Relaxed crystal structures

LiTlCd2Te4 (Pmn21), relaxed in r2SCAN+rVV10:
{"group": "Pmn2_1", "cell": {"a": 9.151, "b": 7.94, "c": 7.521}, "sites": [["Cd", "4b", 0.2517, 0.3339, 0], ["Li", "2a", 0, 0.8395, -0.0006], ["Tl", "2a", 0, 0.1702, 0.4997], ["Te", "2a", 0, 0.8329, 0.363], ["Te", "2a", 0, 0.1628, 0.8808], ["Te", "4b", 0.2603, 0.3313, 0.376]]}

Li3Cd4SbTe8 (P-4), relaxed in r2SCAN+rVV10:
{"group": "P-4", "cell": {"a": 6.469, "c": 12.638}, "sites": [["Sb", "1a", 0, 0, 0], ["Li", "1c", 0.5, 0.5, 0], ["Li", "2g", 0, 0.5, 0.2433], ["Cd", "2g", 0, 0.5, 0.7348], ["Cd", "1b", 0, 0, 0.5], ["Cd", "1d", 0.5, 0.5, 0.5], ["Te", "4h", 0.2491, 0.2488, 0.1237], ["Te", "4h", 0.2383, 0.7326, 0.369]]}

Na2CdSnTe4 (I-4), relaxed in r2SCAN+rVV10:
{"group": "I-4", "cell": {"a": 7.322, "c": 11.056}, "sites": [["Na", "2a", 0, 0, 0], ["Na", "2c", 0, 0.5, 0.25], ["Cd", "2d", 0, 0.5, 0.75], ["Sn", "2b", 0, 0, 0.5], ["Te", "8g", 0.2849, 0.2608, 0.129]]}

Li2PbCdTe4 (Pmn21), relaxed in r2SCAN+rVV10:
{"group": "Pmn2_1", "cell": {"a": 9.079, "b": 7.825, "c": 7.479}, "sites": [["Li", "4b", 0.2524, 0.3282, 0.002], ["Cd", "2a", 0, 0.8434, 0.9962], ["Pb", "2a", 0, 0.163, 0.4998], ["Te", "2a", 0, 0.8202, 0.3744], ["Te", "2a", 0, 0.1852, 0.8818], ["Te", "4b", 0.2518, 0.3432, 0.3683]]}

Li8PbCd4Sn3Te16 (P-4m2), relaxed in r2SCAN+rVV10:
{"group": "P-4m2", "cell": {"a": 9.011, "c": 12.791}, "sites": [["Pb", "1a", 0, 0, 0], ["Sn", "1b", 0.5, 0.5, 0], ["Sn", "2g", 0, 0.5, 0.5005], ["Cd", "2g", 0, 0.5, -0.0031], ["Cd", "1c", 0.5, 0.5, 0.5], ["Cd", "1d", 0, 0, 0.5], ["Li", "8l", 0.2498, 0.2529, 0.2508], ["Te", "4j", 0.2504, 0, 0.1369], ["Te", "4k", 0.2541, 0.5, 0.1296], ["Te", "4j", 0.2558, 0, 0.6305], ["Te", "4k", 0.2449, 0.5, 0.6311]]}

Li8PbCd4Sn3Te16 (Pm), relaxed in r2SCAN+rVV10:
{"group": "Pm", "cell": {"a": 7.823, "b": 8.99, "c": 14.869, "beta": 89.85}, "sites": [["Li", "2c", 0.328, 0.2533, 0.001], ["Li", "2c", 0.3307, 0.2553, 0.5031], ["Li", "2c", 0.6748, 0.2495, 0.2538], ["Li", "2c", 0.6725, 0.2484, 0.752], ["Cd", "1a", 0.8493, 0, 0.5016], ["Cd", "1a", 0.8444, 0, 0.9987], ["Cd", "1b", 0.158, 0.5, 0.2479], ["Cd", "1b", 0.1537, 0.5, 0.7492], ["Pb", "1a", 0.1661, 0, 0.2514], ["Sn", "1a", 0.1654, 0, 0.7515], ["Sn", "1b", 0.8368, 0.5, 0.5005], ["Sn", "1b", 0.8346, 0.5, 1.0005], ["Te", "1a", 0.8235, 0, 0.1889], ["Te", "1a", 0.833, 0, 0.6923], ["Te", "1b", 0.1683, 0.5, 0.4392], ["Te", "1b", 0.1664, 0.5, 0.9398], ["Te", "1a", 0.1899, 0, 0.4431], ["Te", "1a", 0.1847, 0, 0.9372], ["Te", "1b", 0.8157, 0.5, 0.6861], ["Te", "1b", 0.8183, 0.5, 0.1864], ["Te", "2c", 0.3485, 0.2522, 0.1849], ["Te", "2c", 0.3406, 0.246, 0.6878], ["Te", "2c", 0.6628, 0.253, 0.4381], ["Te", "2c", 0.66, 0.2546, 0.9364]]}

Li8Cd4InSn2SbTe16 (P-4m2), relaxed in r2SCAN+rVV10:
{"group": "P-4m2", "cell": {"a": 9.003, "c": 12.77}, "sites": [["Sb", "1a", 0, 0, 0], ["In", "1b", 0.5, 0.5, 0], ["Sn", "2g", 0, 0.5, 0.5006], ["Cd", "2g", 0, 0.5, 0.0139], ["Cd", "1c", 0.5, 0.5, 0.5], ["Cd", "1d", 0, 0, 0.5], ["Li", "8l", 0.246, 0.2556, 0.2503], ["Te", "4j", 0.2454, 0, 0.1297], ["Te", "4k", 0.2569, 0.5, 0.1337], ["Te", "4j", 0.2547, 0, 0.6292], ["Te", "4k", 0.2435, 0.5, 0.6332]]}

Li8Cd4InSn2SbTe16 (Pm), relaxed in r2SCAN+rVV10:
{"group": "Pm", "cell": {"a": 15.626, "b": 8.989, "c": 7.424, "beta": 89.95}, "sites": [["Li", "2c", 0.164, 0.2526, 0], ["Li", "2c", 0.6641, 0.2518, 0.0073], ["Li", "2c", 0.8349, 0.2502, 0.5175], ["Li", "2c", 0.3365, 0.245, 0.5119], ["Cd", "1a", 0.9107, 0, 0.9836], ["Cd", "1a", 0.4242, 0, 1.0049], ["Cd", "1b", 0.0676, 0.5, 0.5218], ["Cd", "1b", 0.5758, 0.5, 0.5035], ["Sb", "1a", 0.0809, 0, 0.5035], ["In", "1b", 0.9185, 0.5, 1.0112], ["Sn", "1a", 0.5824, 0, 0.508], ["Sn", "1b", 0.4158, 0.5, 1.0053], ["Te", "1a", 0.9169, 0, 0.3777], ["Te", "1a", 0.416, 0, 0.3864], ["Te", "1b", 0.0871, 0.5, 0.8936], ["Te", "1b", 0.5818, 0.5, 0.8864], ["Te", "1a", 0.0875, 0, 0.8744], ["Te", "1a", 0.592, 0, 0.8791], ["Te", "1b", 0.9043, 0.5, 0.3845], ["Te", "1b", 0.4038, 0.5, 0.3778], ["Te", "2c", 0.1677, 0.2456, 0.3777], ["Te", "2c", 0.6689, 0.2459, 0.3779], ["Te", "2c", 0.8269, 0.2573, 0.88], ["Te", "2c", 0.3297, 0.2516, 0.8803]]}

Li8Cd4InSn2SbTe16 (Pm), relaxed in r2SCAN:
{"group": "Pm", "cell": {"a": 15.79, "b": 9.045, "c": 7.475, "beta": 89.93}, "sites": [["Li", "2c", 0.164, 0.2534, 0], ["Li", "2c", 0.6643, 0.2514, 0.0074], ["Li", "2c", 0.8352, 0.251, 0.5185], ["Li", "2c", 0.3373, 0.245, 0.5127], ["Cd", "1a", 0.9108, 0, 0.9838], ["Cd", "1a", 0.4242, 0, 0.0054], ["Cd", "1b", 0.0672, 0.5, 0.5232], ["Cd", "1b", 0.5761, 0.5, 0.5041], ["Sb", "1a", 0.0812, 0, 0.5045], ["In", "1b", 0.9182, 0.5, 0.0116], ["Sn", "1a", 0.5825, 0, 0.5083], ["Sn", "1b", 0.4161, 0.5, 0.0063], ["Te", "1a", 0.9189, 0, 0.3782], ["Te", "1a", 0.4174, 0, 0.3865], ["Te", "1b", 0.0857, 0.5, 0.894], ["Te", "1b", 0.5807, 0.5, 0.8865], ["Te", "1a", 0.0869, 0, 0.8737], ["Te", "1a", 0.5907, 0, 0.878], ["Te", "1b", 0.9055, 0.5, 0.3839], ["Te", "1b", 0.4053, 0.5, 0.3774], ["Te", "2c", 0.1674, 0.2449, 0.3804], ["Te", "2c", 0.6684, 0.2455, 0.38], ["Te", "2c", 0.8275, 0.2571, 0.8821], ["Te", "2c", 0.3303, 0.2524, 0.8826]]}

Li8Cd4InSn2SbTe16 (Pm), relaxed in r2SCAN+rVV10:
{"group": "Pm", "cell": {"a": 15.845, "b": 8.96, "c": 7.484, "beta": 89.81}, "sites": [["Li", "2c", 0.152, 0.2692, 0.96], ["Li", "2c", 0.6432, 0.251, -0.05], ["Li", "2c", 0.8166, 0.2582, 0.449], ["Li", "2c", 0.3284, 0.2411, 0.4579], ["Cd", "1a", 0.8912, 0, -0.1511], ["Cd", "1a", 0.4073, 0, -0.0591], ["Cd", "1b", 0.0489, 0.5, 0.4544], ["Cd", "1b", 0.5576, 0.5, 0.4457], ["Sb", "1a", 0.07, 0, 0.2665], ["In", "1b", 0.9014, 0.5, -0.0609], ["Sn", "1a", 0.5675, 0, 0.4457], ["Sn", "1b", 0.3994, 0.5, -0.0517], ["Te", "1a", 0.9172, 0, 0.4254], ["Te", "1a", 0.4043, 0, 0.321], ["Te", "1b", 0.0666, 0.5, 0.8235], ["Te", "1b", 0.5628, 0.5, 0.8262], ["Te", "1a", 0.0674, 0, 0.8971], ["Te", "1a", 0.5731, 0, 0.8146], ["Te", "1b", 0.8904, 0.5, 0.3103], ["Te", "1b", 0.3881, 0.5, 0.3191], ["Te", "2c", 0.1613, 0.2562, 0.3349], ["Te", "2c", 0.6512, 0.2485, 0.3173], ["Te", "2c", 0.8031, 0.2628, 0.8165], ["Te", "2c", 0.3134, 0.2528, 0.8219]]}

Li8Cd4InSn2SbTe16 (Pm), no spin, relaxed in r2SCAN+rVV10:
{"group": "Pm", "cell": {"a": 15.358, "b": 9.056, "c": 7.374, "beta": 95.99}, "sites": [["Li", "2c", 0.154, 0.2354, 0.988], ["Li", "2c", 0.6584, 0.2514, 0.0452], ["Li", "2c", 0.8268, 0.258, 0.5942], ["Li", "2c", 0.313, 0.2574, 0.46], ["Cd", "1a", 0.9112, 0, 0.1399], ["Cd", "1a", 0.4106, 0, -0.0077], ["Cd", "1b", 0.0719, 0.5, 0.5657], ["Cd", "1b", 0.57, 0.5, 0.5259], ["Sb", "1a", 0.1821, 0, 0.5794], ["In", "1b", 0.9141, 0.5, 0.079], ["Sn", "1a", 0.5693, 0, 0.5309], ["Sn", "1b", 0.4032, 0.5, -0.0055], ["Te", "1a", 0.9013, 0, 0.5211], ["Te", "1a", 0.3972, 0, 0.3735], ["Te", "1b", 0.0826, 0.5, 0.9518], ["Te", "1b", 0.5739, 0.5, 0.9113], ["Te", "1a", 0.0402, 0, 0.7943], ["Te", "1a", 0.5824, 0, 0.9067], ["Te", "1b", 0.8948, 0.5, 0.4508], ["Te", "1b", 0.3959, 0.5, 0.3659], ["Te", "2c", 0.13, 0.2394, 0.3544], ["Te", "2c", 0.6589, 0.243, 0.418], ["Te", "2c", 0.8277, 0.2429, 0.9605], ["Te", "2c", 0.3148, 0.2519, 0.8448]]}

Li8Cd4InSn2SbTe16 (P-4), relaxed in r2SCAN+rVV10:
{"group": "P-4", "cell": {"a": 9.146, "c": 12.512}, "sites": [["Sb", "1a", 0, 0, 0], ["In", "1c", 0.5, 0.5, 0], ["Sn", "2g", 0, 0.5, 0.506], ["Li", "2g", 0, 0.5, -0.0006], ["Li", "1b", 0, 0, 0.5], ["Li", "1d", 0.5, 0.5, 0.5], ["Li", "4h", 0.2416, 0.7422, 0.2503], ["Cd", "4h", 0.2421, 0.2674, 0.2499], ["Te", "4h", 0.2432, 0.9971, 0.1304], ["Te", "4h", 0.2449, 0.5115, 0.1207], ["Te", "4h", 0.2513, 0.0065, 0.6188], ["Te", "4h", 0.2482, 0.4934, 0.6325]]}
